Relaxed crystal structures

KNaZnO2 (C2/c), relaxed in r2SCAN:
{"group": "C2/c", "cell": {"a": 6.986, "b": 9.611, "c": 5.514, "beta": 126.24}, "sites": [["K", "4e", 0, 0.1254, 0.25], ["Na", "4e", 0, 0.7711, 0.25], ["Zn", "4e", 0, 0.4901, 0.25], ["O", "8f", 0.181, 0.3925, 0.1326]]}

Na2Zn4O5 (C2/m), relaxed in r2SCAN:
{"group": "C2/m", "cell": {"a": 10.739, "b": 3.237, "c": 8.169, "beta": 110.76}, "sites": [["Na", "4i", 0.6653, 0, 0.1017], ["Zn", "4i", 0.9647, 0, 0.2143], ["Zn", "4i", 0.3344, 0, 0.4394], ["O", "2a", 0, 0, 0], ["O", "4i", 0.353, 0, 0.2149], ["O", "4i", 0.1327, 0, 0.4158]]}

Na2Zn6O7 (C2/m), relaxed in r2SCAN:
{"group": "C2/m", "cell": {"a": 10.683, "b": 3.248, "c": 10.804, "beta": 101.99}, "sites": [["Na", "4i", 0.3775, 0, 0.0737], ["Zn", "4i", 0.1265, 0, 0.1545], ["Zn", "4i", 0.8487, 0, 0.3194], ["Zn", "4i", 0.5757, 0, 0.4027], ["O", "2a", 0, 0, 0], ["O", "4i", 0.738, 0, 0.1548], ["O", "4i", 0.0445, 0, 0.3019], ["O", "4i", 0.3678, 0, 0.4185]]}

Na2Zn3O4 (C2/m), relaxed in r2SCAN:
{"group": "C2/m", "cell": {"a": 10.866, "b": 3.246, "c": 12.647, "beta": 92.84}, "sites": [["Na", "4i", 0.757, 0, 0.2633], ["Na", "4i", 0.4711, 0, 0.1388], ["Zn", "4i", 0.0299, 0, 0.3279], ["Zn", "4i", 0.349, 0, 0.4664], ["Zn", "4i", 0.2087, 0, 0.0767], ["O", "4i", 0.1141, 0, 0.1978], ["O", "4i", 0.4213, 0, 0.3317], ["O", "4i", 0.1548, 0, 0.4466], ["O", "4i", 0.8229, 0, 0.0796]]}

Na2Zn6O7 (P-6), relaxed in r2SCAN:
{"group": "P-6", "cell": {"a": 8.384, "c": 3.181}, "sites": [["Na", "1c", "1/3", "2/3", 0], ["Na", "1f", "2/3", "1/3", 0.5], ["Zn", "3j", 0.1807, 0.2515, 0], ["Zn", "3k", 0.4874, 0.5161, 0.5], ["O", "1a", 0, 0, 0], ["O", "3j", 0.461, 0.3756, 0], ["O", "3k", 0.1907, 0.4122, 0.5]]}
